Relaxed surfaces of CB4 (Cm)

Miller indices refer to the conventional cell with roughly a = 8.8 Å, b = 5.6 Å, c = 5.0 Å, beta = 118.9°. A slab's termination, or an adsorbate's site, needn't be the most stable one. Unless it was free, the lattice is the bulk crystal's, which may come from another functional.

A (20-1) slab (36 B and 9 C atoms), relaxed in r2SCAN with the first 15 atoms held:
45
Lattice="5.5816 0 0 -2.7782 4.8411 0 0 0 24.4918" pbc="T T F"
C 0.151 3.145 10.596
B -1.232 2.373 10.898
B 1.504 2.361 10.943
B 0.132 4.728 10.898
B 1.507 0.716 11.536
B 4.35 0.713 11.487
B 2.932 3.178 11.536
C -2.66 4.772 11.75
B 2.959 0.469 12.585
B 3.869 2.042 12.585
B 2.041 2.05 12.634
B -2.567 4.719 13.171
B -0.651 2.569 13.853
C 1.111 2.589 13.896
B 0.252 4.127 13.853
C 2.823 1.597 6.722
B 1.547 0.853 7.071
B 4.096 0.86 7.094
B 2.833 3.074 7.071
B 0.031 1.627 7.634
C 0.034 3.213 7.62
B -1.329 4.002 7.57
B 1.407 4.005 7.634
B 0.969 0.494 8.644
B 2.857 3.755 8.644
B 4.689 0.517 8.683
B 0.143 3.149 9.075
B 2.013 1.032 9.88
C 3.765 1.052 9.926
B 2.91 2.582 9.88
C -2.542 4.704 14.61
B 0.278 1.454 14.904
B -1.187 3.919 14.913
B 1.68 3.876 14.904
B -1.174 2.278 15.532
B 0.243 4.726 15.532
B 1.735 2.228 15.665
C 3.118 1.427 16.023
B 0.218 2.128 16.594
B 1.066 3.593 16.594
B -0.737 3.659 16.602
B 4.102 0.857 17.057
C -1.891 4.327 17.495
B 0.232 0.805 17.55
B 2.221 4.239 17.55

A (31-1) slab (48 B and 12 C atoms), relaxed in r2SCAN with the first 26 atoms held:
60
Lattice="5.5816 0 0 -0.1493 7.5316 0 0 0 22.9137" pbc="T T F"
B 5.449 5.968 9.81
B 1.272 7.009 9.909
B 4.01 6.981 9.869
B 0.886 1.191 10.129
B 4.64 1.158 10.092
B 2.676 3.599 10.057
C 5.431 4.466 10.396
C 2.66 6.458 10.507
C 1.816 2.319 10.911
B 3.578 2.279 10.886
B 5.401 7.358 10.929
B 1.232 3.974 11.062
B 4.077 3.988 11.107
B 2.649 4.995 11.174
B 2.567 7.169 11.74
B 2.671 1.869 12.385
B 1.232 2.881 12.443
B 4.075 2.91 12.484
B 5.33 7.031 12.632
B 1.712 4.59 12.667
B 3.54 4.623 12.704
C 2.652 0.367 12.97
C 5.463 2.359 13.082
B 2.623 3.258 13.504
B 0.651 5.711 13.461
C 4.471 5.751 13.486
B 1.587 7.276 7.065
B 1.929 5.384 7.443
B 0.122 0.12 7.49
B 4.187 3.688 7.545
B 1.292 3.808 7.466
B 2.745 2.493 7.612
B 3.695 5.279 7.6
C 2.741 0.937 7.696
C -0.007 3.025 7.814
C 4.609 6.429 8.31
B 4.148 0.503 8.37
B 2.734 3.97 8.393
B 0.794 6.37 8.378
B 1.444 0.618 8.613
B -0.016 1.572 8.551
B 5.43 3.831 9.047
B 1.156 7.414 13.68
B 3.875 7.395 13.651
B 5.448 0.902 13.755
B 5.408 2.963 14.43
B 5.345 5.258 14.98
B 2.567 2.946 15.095
B 1.208 6.328 15.093
B 3.851 6.287 15.06
B 4.47 0.491 15.281
B 0.833 0.568 15.275
C 2.53 5.679 15.598
C 5.35 3.766 15.672
B 5.312 6.772 15.797
B 3.344 1.599 16.017
C 1.753 1.68 15.967
B 2.546 4.303 16.04
B 1.176 3.123 16.091
B 3.95 3.178 16.079

A (021) slab (60 B and 15 C atoms), relaxed in r2SCAN with the first 27 atoms held:
75
Lattice="5.5816 0 0 2.5301 8.2041 0 0 0 23.6221" pbc="T T F"
B 1.879 2.266 9.845
B 1.383 0.549 9.9
B 4.226 0.596 9.887
C 3.641 2.228 9.874
B 5.462 4.66 9.941
B 5.365 7.675 9.885
B 2.662 5.616 11.317
B 1.38 1.482 11.379
B 4.226 1.528 11.381
B 2.782 2.601 11.367
B 4.447 7.968 11.44
B 6.275 8.014 11.421
C 5.452 4.794 11.544
B 5.544 3.395 11.798
C 5.609 1.99 12.07
B 2.711 4.094 12.249
C 3.517 6.852 12.238
B 7.337 6.889 12.209
B 2.808 1.079 12.305
B 4.102 5.22 12.251
B 6.84 5.172 12.264
B 5.59 2.035 13.681
B 6.838 6.105 13.743
B 4.102 6.152 13.745
B 2.658 7.225 13.731
B 1.793 4.388 13.803
B 3.621 4.433 13.785
B 2.133 2.046 6.627
B 3.433 6.989 6.633
B 1.485 0.415 6.682
B 7.35 6.888 6.8
B 4.118 0.184 6.86
B 5.927 1.586 6.907
C 2.587 3.46 6.872
B 5.48 4.592 6.853
C 2.9 0.863 7.337
B 4.457 5.81 7.365
B 3.953 3.994 7.463
C 6.368 5.789 7.546
B 0.067 0.064 7.637
B 5.479 3.04 7.562
B 1.354 4.112 7.558
B 2.813 1.005 8.932
B 4.006 5.05 8.97
B 6.888 5.09 9.038
B 5.425 6.177 8.972
B 4.539 3.335 9.08
B 6.387 3.381 9.095
C 5.587 0.189 9.226
B 2.604 6.981 9.421
C 2.677 5.575 9.702
C 2.806 1.221 13.916
B 5.421 8.017 14.125
C 5.472 6.61 14.355
B 4.698 3.314 14.543
B 5.658 0.52 14.631
B 4.192 1.601 14.622
B 1.474 1.667 14.644
C 6.465 3.283 14.584
B 2.652 5.693 14.71
B 5.418 6.621 15.94
B 4.155 2.542 16.102
B 5.608 3.647 16.055
B 4.671 0.792 16.155
B 1.031 0.872 16.235
B 1.552 2.69 16.161
C 2.59 5.916 16.326
C 2.912 3.238 16.711
B 5.147 5.117 16.681
B 5.625 2.101 16.78
B 6.94 6.603 16.773
B 3.293 4.674 16.92
B 4.027 6.296 16.9
B 4.66 7.919 16.933
C 6.22 7.906 16.851

A (201) slab (60 B and 15 C atoms), relaxed in r2SCAN with the first 27 atoms held:
75
Lattice="5.5942 0 0 -2.7971 8.1169 0 0 0 23.664" pbc="T T F"
B 0 2.895 9.923
B 1.888 5.299 9.865
B 3.706 5.299 9.865
B -1.361 7.004 9.889
B 1.361 7.004 9.889
C 2.797 8.024 9.897
B 2.797 2.111 11.357
B 2.797 4.997 11.423
B -1.375 6.113 11.396
B 1.375 6.113 11.396
B -1.897 7.823 11.399
B 1.897 7.823 11.399
C 0 2.987 11.522
B 0 4.386 11.826
B 1.888 0.853 12.249
B 3.706 0.853 12.249
C 0 5.772 12.159
B 1.361 2.558 12.273
B 4.233 2.558 12.273
C 2.797 3.578 12.281
B 2.797 6.565 12.307
B 0 5.781 13.741
B 2.797 0.55 13.807
B 1.375 1.667 13.78
B 4.22 1.667 13.78
B 1.897 3.377 13.783
B 3.697 3.377 13.783
B 2.797 5.439 6.506
B 1.982 0.426 6.676
B 3.612 0.426 6.676
B -1.396 6.744 6.696
B 1.396 6.744 6.696
B 0 2.885 6.845
B 0 5.778 6.806
C 2.797 4.033 6.923
B 0.951 1.598 7.425
B 4.643 1.598 7.425
C 2.797 6.683 7.386
B 1.494 3.392 7.484
B 4.1 3.392 7.484
C 0 4.363 7.539
B 0 7.29 7.65
B 0 1.329 9.027
B 1.434 2.445 8.998
B 4.16 2.445 8.998
B -0.906 4.156 9.035
B 0.906 4.156 9.035
B 2.797 6.588 8.971
C 0 7.419 9.215
B 2.797 0.713 9.436
C 2.797 2.103 9.762
C 2.797 6.611 13.906
B 2.797 7.996 14.269
C 0 1.293 14.369
B -0.906 4.512 14.604
B 0.906 4.512 14.604
B -1.439 6.201 14.645
B 1.439 6.201 14.645
C 0 7.236 14.653
B 2.797 2.115 14.759
B 0 1.221 15.908
B 0 4.126 16.133
B -1.467 5.279 16.158
B 1.467 5.279 16.158
B -0.911 7.028 16.171
B 0.911 7.028 16.171
C 2.797 2.157 16.487
B 0.804 0.009 16.827
B 4.79 0.009 16.827
C 0 2.672 16.813
C 2.797 4.927 16.847
B 0 5.74 16.799
B 1.294 1.787 16.877
B 4.301 1.787 16.877
B 2.797 3.545 16.915
